Relaxed crystal structures

Bi16NiTi15O56 (C2), relaxed in r2SCAN:
{"group": "C2", "cell": {"a": 14.722, "b": 15.141, "c": 10.205, "beta": 90.01}, "sites": [["Bi", "2a", 0, 0, 0], ["Bi", "2a", 0, 0.4977, 0], ["Bi", "2b", 0, 0.2498, 0.5], ["Bi", "2b", 0, 0.7501, 0.5], ["Bi", "4c", 0.116, 0.1676, 0.7987], ["Bi", "4c", 0.121, 0.4143, 0.7105], ["Bi", "4c", 0.1229, 0.6665, 0.7933], ["Bi", "4c", 0.1258, 0.9162, 0.7054], ["Bi", "4c", 0.2495, 0.0013, 0.0004], ["Bi", "4c", 0.2496, 0.7493, 0.4962], ["Ni", "2a", 0, 0.2858, 0], ["Ti", "2a", 0, 0.7841, 0], ["Ti", "2b", 0, 0.0326, 0.5], ["Ti", "2b", 0, 0.5338, 0.5], ["Ti", "4c", 0.1262, 0.1515, 0.2373], ["Ti", "4c", 0.1262, 0.3979, 0.2612], ["Ti", "4c", 0.1265, 0.6497, 0.2382], ["Ti", "4c", 0.1255, 0.8999, 0.2614], ["Ti", "4c", 0.2488, 0.2836, 0.9993], ["Ti", "4c", 0.2494, 0.5324, 0.5029], ["O", "4c", 0.0265, 0.3783, 0.1201], ["O", "4c", 0.0258, 0.4444, 0.3648], ["O", "4c", 0.0261, 0.6958, 0.1335], ["O", "4c", 0.0261, 0.9449, 0.3673], ["O", "4c", 0.0267, 0.1973, 0.1253], ["O", "4c", 0.0296, 0.1327, 0.3769], ["O", "4c", 0.0312, 0.6317, 0.3802], ["O", "4c", 0.0328, 0.8821, 0.1187], ["O", "4c", 0.1201, 0.2814, 0.933], ["O", "4c", 0.1241, 0.2519, 0.6345], ["O", "4c", 0.1244, 0.5256, 0.5679], ["O", "4c", 0.1244, 0.5391, 0.1698], ["O", "4c", 0.1252, 0.001, 0.8683], ["O", "4c", 0.1251, 0.027, 0.5667], ["O", "4c", 0.1248, 0.0401, 0.1707], ["O", "4c", 0.1253, 0.2878, 0.329], ["O", "4c", 0.1251, 0.5045, 0.8674], ["O", "4c", 0.1257, 0.7526, 0.6308], ["O", "4c", 0.1258, 0.7778, 0.9321], ["O", "4c", 0.1255, 0.7889, 0.3291], ["O", "4c", 0.2154, 0.631, 0.3824], ["O", "4c", 0.2162, 0.3826, 0.1186], ["O", "4c", 0.217, 0.1316, 0.3808], ["O", "4c", 0.2183, 0.8824, 0.1183], ["O", "4c", 0.2242, 0.1952, 0.1324], ["O", "4c", 0.2237, 0.4438, 0.3673], ["O", "4c", 0.2238, 0.9445, 0.3669], ["O", "4c", 0.2265, 0.6965, 0.1331]]}

Bi16Ti14RuWO56 (C2), relaxed in r2SCAN:
{"group": "C2", "cell": {"a": 14.768, "b": 15.146, "c": 10.263, "beta": 90.3}, "sites": [["Bi", "2a", 0, 0, 0], ["Bi", "2a", 0, 0.5128, 0], ["Bi", "2b", 0, 0.2497, 0.5], ["Bi", "2b", 0, 0.7532, 0.5], ["Bi", "4c", 0.1205, 0.1627, 0.7913], ["Bi", "4c", 0.111, 0.3989, 0.7459], ["Bi", "4c", 0.125, 0.6685, 0.794], ["Bi", "4c", 0.1269, 0.9179, 0.7023], ["Bi", "4c", 0.2444, 0.0031, 0.0081], ["Bi", "4c", 0.2493, 0.7492, 0.4978], ["Ru", "2a", 0, 0.287, 0], ["Ti", "2a", 0, 0.7848, 0], ["Ti", "2b", 0, 0.0343, 0.5], ["W", "2b", 0, 0.5295, 0.5], ["Ti", "4c", 0.1225, 0.1521, 0.2346], ["Ti", "4c", 0.1309, 0.3995, 0.2527], ["Ti", "4c", 0.1265, 0.6505, 0.2394], ["Ti", "4c", 0.1243, 0.9008, 0.2637], ["Ti", "4c", 0.2494, 0.2824, 0.9946], ["Ti", "4c", 0.2492, 0.5312, 0.5086], ["O", "4c", 0.0188, 0.3915, 0.1299], ["O", "4c", 0.0286, 0.4474, 0.3702], ["O", "4c", 0.0229, 0.6952, 0.1351], ["O", "4c", 0.0246, 0.9457, 0.3674], ["O", "4c", 0.0222, 0.188, 0.1353], ["O", "4c", 0.0323, 0.1329, 0.3817], ["O", "4c", 0.0287, 0.6304, 0.3826], ["O", "4c", 0.0343, 0.8813, 0.1176], ["O", "4c", 0.1263, 0.2868, 0.9096], ["O", "4c", 0.1242, 0.2498, 0.631], ["O", "4c", 0.1216, 0.5272, 0.5629], ["O", "4c", 0.1224, 0.5406, 0.1723], ["O", "4c", 0.1234, -0.0013, 0.8682], ["O", "4c", 0.1255, 0.0304, 0.5693], ["O", "4c", 0.127, 0.0374, 0.1701], ["O", "4c", 0.1241, 0.2895, 0.3214], ["O", "4c", 0.1269, 0.5072, 0.8731], ["O", "4c", 0.1247, 0.7533, 0.631], ["O", "4c", 0.1265, 0.7784, 0.9337], ["O", "4c", 0.1222, 0.789, 0.3309], ["O", "4c", 0.2139, 0.6332, 0.3821], ["O", "4c", 0.2135, 0.3831, 0.1126], ["O", "4c", 0.2195, 0.132, 0.3799], ["O", "4c", 0.2201, 0.8838, 0.1237], ["O", "4c", 0.219, 0.1961, 0.1249], ["O", "4c", 0.2229, 0.4463, 0.3648], ["O", "4c", 0.2185, 0.9447, 0.373], ["O", "4c", 0.2221, 0.6955, 0.1329]]}

Bi15NiTi15SbO56 (C2), relaxed in r2SCAN:
{"group": "C2", "cell": {"a": 14.733, "b": 15.148, "c": 10.179, "beta": 90.19}, "sites": [["Bi", "2a", 0, 0, 0], ["Bi", "2a", 0, 0.4984, 0], ["Bi", "2b", 0, 0.2525, 0.5], ["Sb", "2b", 0, 0.7405, 0.5], ["Bi", "4c", 0.1143, 0.1681, 0.7984], ["Bi", "4c", 0.1247, 0.4152, 0.7124], ["Bi", "4c", 0.1244, 0.6654, 0.7947], ["Bi", "4c", 0.1178, 0.9136, 0.7004], ["Bi", "4c", 0.2494, 0.002, -0.0067], ["Bi", "4c", 0.2486, 0.7495, 0.4962], ["Ni", "2a", 0, 0.287, 0], ["Ti", "2a", 0, 0.7837, 0], ["Ti", "2b", 0, 0.0351, 0.5], ["Ti", "2b", 0, 0.5316, 0.5], ["Ti", "4c", 0.1264, 0.1515, 0.2382], ["Ti", "4c", 0.1262, 0.3988, 0.2622], ["Ti", "4c", 0.1281, 0.6522, 0.2369], ["Ti", "4c", 0.1272, 0.9001, 0.2594], ["Ti", "4c", 0.2484, 0.2847, 1.0007], ["Ti", "4c", 0.2488, 0.5322, 0.5002], ["O", "4c", 0.0262, 0.3796, 0.1204], ["O", "4c", 0.0256, 0.4466, 0.365], ["O", "4c", 0.0264, 0.6958, 0.1334], ["O", "4c", 0.0271, 0.9478, 0.3647], ["O", "4c", 0.0266, 0.1987, 0.1256], ["O", "4c", 0.0279, 0.1343, 0.3764], ["O", "4c", 0.0347, 0.6356, 0.385], ["O", "4c", 0.0333, 0.8819, 0.1188], ["O", "4c", 0.12, 0.282, 0.9331], ["O", "4c", 0.1246, 0.253, 0.6352], ["O", "4c", 0.1245, 0.5272, 0.5701], ["O", "4c", 0.1251, 0.5404, 0.1706], ["O", "4c", 0.1226, -0.0025, 0.8633], ["O", "4c", 0.1245, 0.0259, 0.5658], ["O", "4c", 0.1248, 0.0414, 0.1685], ["O", "4c", 0.1241, 0.2891, 0.3304], ["O", "4c", 0.1272, 0.5047, 0.8709], ["O", "4c", 0.1217, 0.7424, 0.6219], ["O", "4c", 0.1257, 0.779, 0.9301], ["O", "4c", 0.1302, 0.7891, 0.3234], ["O", "4c", 0.2176, 0.6313, 0.381], ["O", "4c", 0.2147, 0.3829, 0.1196], ["O", "4c", 0.2151, 0.1318, 0.3817], ["O", "4c", 0.2191, 0.8837, 0.1161], ["O", "4c", 0.2244, 0.197, 0.1349], ["O", "4c", 0.2231, 0.4441, 0.3689], ["O", "4c", 0.2249, 0.9454, 0.3653], ["O", "4c", 0.2268, 0.6963, 0.1303]]}

Bi16NiPtTi14O56 (C2), relaxed in r2SCAN:
{"group": "C2", "cell": {"a": 14.711, "b": 15.152, "c": 10.205, "beta": 89.95}, "sites": [["Bi", "2a", 0, 0.0074, 0], ["Bi", "2a", 0, 0.5, 0], ["Bi", "2b", 0, 0.2532, 0.5], ["Bi", "2b", 0, 0.7516, 0.5], ["Bi", "4c", 0.1158, 0.1704, 0.7974], ["Bi", "4c", 0.1199, 0.4169, 0.7093], ["Bi", "4c", 0.1231, 0.6668, 0.7911], ["Bi", "4c", 0.1164, 0.9161, 0.7114], ["Bi", "4c", 0.2503, 0.0037, -0.0021], ["Bi", "4c", 0.2503, 0.751, 0.4989], ["Ni", "2a", 0, 0.2884, 0], ["Pt", "2a", 0, 0.7878, 0], ["Ti", "2b", 0, 0.0362, 0.5], ["Ti", "2b", 0, 0.5359, 0.5], ["Ti", "4c", 0.1265, 0.1536, 0.2385], ["Ti", "4c", 0.1269, 0.4003, 0.2616], ["Ti", "4c", 0.1269, 0.6517, 0.2378], ["Ti", "4c", 0.1278, 0.9014, 0.262], ["Ti", "4c", 0.2483, 0.2858, 1.0002], ["Ti", "4c", 0.2503, 0.5327, 0.4976], ["O", "4c", 0.0259, 0.3804, 0.1208], ["O", "4c", 0.0257, 0.4465, 0.3651], ["O", "4c", 0.0238, 0.6921, 0.1314], ["O", "4c", 0.0267, 0.9474, 0.3672], ["O", "4c", 0.0262, 0.1999, 0.126], ["O", "4c", 0.0287, 0.1353, 0.3767], ["O", "4c", 0.0308, 0.6338, 0.3791], ["O", "4c", 0.0238, 0.8876, 0.1257], ["O", "4c", 0.1209, 0.2838, 0.9335], ["O", "4c", 0.124, 0.2552, 0.6336], ["O", "4c", 0.1245, 0.5283, 0.5676], ["O", "4c", 0.1258, 0.5401, 0.1709], ["O", "4c", 0.1254, 0.0064, 0.8677], ["O", "4c", 0.1243, 0.0281, 0.5672], ["O", "4c", 0.1234, 0.0428, 0.1701], ["O", "4c", 0.1255, 0.2898, 0.3298], ["O", "4c", 0.1256, 0.5049, 0.8686], ["O", "4c", 0.1252, 0.7544, 0.6302], ["O", "4c", 0.1257, 0.7833, 0.9231], ["O", "4c", 0.125, 0.7901, 0.3267], ["O", "4c", 0.2164, 0.6328, 0.3813], ["O", "4c", 0.2153, 0.385, 0.1178], ["O", "4c", 0.2161, 0.1335, 0.3811], ["O", "4c", 0.2141, 0.8844, 0.1157], ["O", "4c", 0.2247, 0.1984, 0.1329], ["O", "4c", 0.2225, 0.4452, 0.3687], ["O", "4c", 0.2233, 0.9461, 0.3671], ["O", "4c", 0.2247, 0.6989, 0.1311]]}

Bi15CuTi15MoO56 (C2), relaxed in r2SCAN:
{"group": "C2", "cell": {"a": 14.708, "b": 14.953, "c": 10.305, "beta": 89.64}, "sites": [["Cu", "2a", 0, 0.014, 0], ["Bi", "2a", 0, 0.503, 0], ["Bi", "2b", 0, 0.2584, 0.5], ["Bi", "2b", 0, 0.7516, 0.5], ["Bi", "4c", 0.1066, 0.1626, 0.7857], ["Bi", "4c", 0.1426, 0.4139, 0.7214], ["Bi", "4c", 0.1175, 0.6674, 0.7903], ["Bi", "4c", 0.101, 0.9153, 0.7405], ["Bi", "4c", 0.2344, 0.0081, 1.0111], ["Bi", "4c", 0.2491, 0.7531, 0.5045], ["Ti", "2a", 0, 0.2853, 0], ["Ti", "2a", 0, 0.7877, 0], ["Ti", "2b", 0, 0.0362, 0.5], ["Mo", "2b", 0, 0.522, 0.5], ["Ti", "4c", 0.131, 0.1509, 0.2437], ["Ti", "4c", 0.1362, 0.3998, 0.2457], ["Ti", "4c", 0.1255, 0.6477, 0.2393], ["Ti", "4c", 0.1242, 0.8968, 0.2618], ["Ti", "4c", 0.2488, 0.2768, 0.9948], ["Ti", "4c", 0.2545, 0.5298, 0.4861], ["O", "4c", 0.0341, 0.3835, 0.1165], ["O", "4c", 0.0308, 0.4437, 0.3725], ["O", "4c", 0.0245, 0.6878, 0.1315], ["O", "4c", 0.0277, 0.9452, 0.3685], ["O", "4c", 0.0286, 0.197, 0.1347], ["O", "4c", 0.0274, 0.1358, 0.3784], ["O", "4c", 0.0274, 0.6279, 0.3816], ["O", "4c", 0.0273, 0.8723, 0.1351], ["O", "4c", 0.1246, 0.2756, 0.9286], ["O", "4c", 0.1262, 0.2613, 0.6285], ["O", "4c", 0.1231, 0.5228, 0.5671], ["O", "4c", 0.1248, 0.5347, 0.1785], ["O", "4c", 0.1014, 0.017, 0.8918], ["O", "4c", 0.1223, 0.0279, 0.5715], ["O", "4c", 0.1344, 0.0366, 0.1837], ["O", "4c", 0.1294, 0.2886, 0.3242], ["O", "4c", 0.1316, 0.5116, 0.8748], ["O", "4c", 0.1205, 0.7668, 0.639], ["O", "4c", 0.1243, 0.778, 0.9347], ["O", "4c", 0.1231, 0.785, 0.3323], ["O", "4c", 0.2146, 0.6308, 0.3848], ["O", "4c", 0.2244, 0.3818, 0.1144], ["O", "4c", 0.2182, 0.1326, 0.3826], ["O", "4c", 0.2216, 0.882, 0.1278], ["O", "4c", 0.2241, 0.1907, 0.126], ["O", "4c", 0.2232, 0.4448, 0.3648], ["O", "4c", 0.225, 0.9394, 0.3733], ["O", "4c", 0.2205, 0.6925, 0.132]]}

Bi15CuTi15MoO56 (P1), relaxed in r2SCAN:
{"group": "P1", "cell": {"a": 10.469, "b": 10.505, "c": 10.303, "alpha": 89.53, "beta": 89.88, "gamma": 91.1}, "sites": [["Cu", "1a", 0.9983, -0.0022, 0.0078], ["Bi", "1a", 0.499, 0.5064, -0.001], ["Bi", "1a", 0.7419, 0.257, 0.4963], ["Bi", "1a", 0.2388, 0.748, 0.5079], ["Bi", "1a", 0.9557, 0.2808, 0.7965], ["Bi", "1a", 0.7395, 0.0572, 0.2145], ["Bi", "1a", 0.6974, 0.5329, 0.7105], ["Bi", "1a", 0.4459, 0.2815, 0.2861], ["Bi", "1a", 0.4607, 0.7974, 0.7858], ["Bi", "1a", 0.2253, 0.5586, 0.2181], ["Bi", "1a", 0.1826, 0.016, 0.7405], ["Bi", "1a", 0.9419, 0.7665, 0.2625], ["Bi", "1a", 0.2393, 0.2485, 0.0021], ["Bi", "1a", 0.7574, 0.7771, 0.98], ["Bi", "1a", 0.4946, 0.0033, 0.4998], ["Bi", "1a", 0.9957, 0.4981, 0.5056], ["Mo", "1a", 0.2129, 0.0207, 0.255], ["Ti", "1a", 0.7184, 0.2865, -0.0017], ["Ti", "1a", 0.2185, 0.7814, 0.9851], ["Ti", "1a", 0.9549, 0.0304, 0.5016], ["Ti", "1a", 0.4634, 0.5265, 0.4945], ["Ti", "1a", 0.9819, 0.2868, 0.2441], ["Ti", "1a", 0.7201, 0.0275, 0.7571], ["Ti", "1a", 0.7202, 0.5245, 0.2578], ["Ti", "1a", 0.4691, 0.2704, 0.7437], ["Ti", "1a", 0.4795, 0.7741, 0.2382], ["Ti", "1a", 0.2274, 0.5211, 0.7588], ["Ti", "1a", 0.9704, 0.769, 0.7355], ["Ti", "1a", 0.9737, 0.534, 1.0017], ["Ti", "1a", 0.4753, 0.0333, 0.0077], ["Ti", "1a", 0.7148, 0.7811, 0.4998], ["Ti", "1a", 0.2134, 0.2707, 0.5129], ["O", "1a", 0.6551, 0.4201, 0.1144], ["O", "1a", 0.5899, 0.3562, 0.8796], ["O", "1a", 0.5845, 0.4684, 0.3676], ["O", "1a", 0.5291, 0.4155, 0.6313], ["O", "1a", 0.3356, 0.7231, 0.1299], ["O", "1a", 0.2916, 0.6662, 0.8678], ["O", "1a", 0.086, 0.9786, 0.3673], ["O", "1a", 0.0266, 0.9138, 0.6286], ["O", "1a", 0.8369, 0.2282, 0.133], ["O", "1a", 0.7808, 0.1725, 0.8624], ["O", "1a", 0.8914, 0.1593, 0.3748], ["O", "1a", 0.8325, 0.1005, 0.6158], ["O", "1a", 0.388, 0.6569, 0.374], ["O", "1a", 0.336, 0.6008, 0.6172], ["O", "1a", 0.162, 0.9219, 0.1215], ["O", "1a", 0.1025, 0.8451, 0.861], ["O", "1a", 0.8539, 0.4044, 0.9343], ["O", "1a", 0.6066, 0.1521, 0.0685], ["O", "1a", 0.8659, 0.3741, 0.6334], ["O", "1a", 0.6166, 0.1301, 0.3687], ["O", "1a", 0.5969, 0.649, 0.5652], ["O", "1a", 0.3469, 0.3987, 0.4309], ["O", "1a", 0.5869, 0.6585, 0.176], ["O", "1a", 0.3397, 0.4109, 0.8254], ["O", "1a", 0.0875, 0.1132, 0.8974], ["O", "1a", 0.8793, 0.9005, 0.1057], ["O", "1a", 0.0931, 0.1475, 0.5721], ["O", "1a", 0.8464, 0.9018, 0.4293], ["O", "1a", 0.1017, 0.1719, 0.1876], ["O", "1a", 0.8303, 0.9049, 0.8137], ["O", "1a", 0.8376, 0.4134, 0.3278], ["O", "1a", 0.5852, 0.1592, 0.6739], ["O", "1a", 0.6137, 0.6363, 0.8653], ["O", "1a", 0.3582, 0.3819, 0.1279], ["O", "1a", 0.353, 0.8859, 0.6334], ["O", "1a", 0.1034, 0.639, 0.365], ["O", "1a", 0.3493, 0.9069, 0.9304], ["O", "1a", 0.1008, 0.661, 0.0707], ["O", "1a", 0.3346, 0.9176, 0.3218], ["O", "1a", 0.0895, 0.66, 0.6658], ["O", "1a", 0.5777, 0.8448, 0.3864], ["O", "1a", 0.1509, 0.4104, 0.6237], ["O", "1a", 0.8478, 0.6159, 0.1273], ["O", "1a", 0.4009, 0.1662, 0.8878], ["O", "1a", 0.0823, 0.3477, 0.3889], ["O", "1a", 0.6436, 0.9122, 0.6201], ["O", "1a", 0.3413, 0.1083, 0.1266], ["O", "1a", 0.9042, 0.6685, 0.8817], ["O", "1a", 0.0339, 0.4204, 0.1331], ["O", "1a", 0.5876, 0.9706, 0.8729], ["O", "1a", 0.7778, 0.6692, 0.3647], ["O", "1a", 0.3337, 0.2215, 0.6353], ["O", "1a", 0.2844, 0.1632, 0.3734], ["O", "1a", 0.8329, 0.7142, 0.6279], ["O", "1a", 0.5289, 0.9159, 0.1319], ["O", "1a", 0.0892, 0.4789, 0.8736]]}
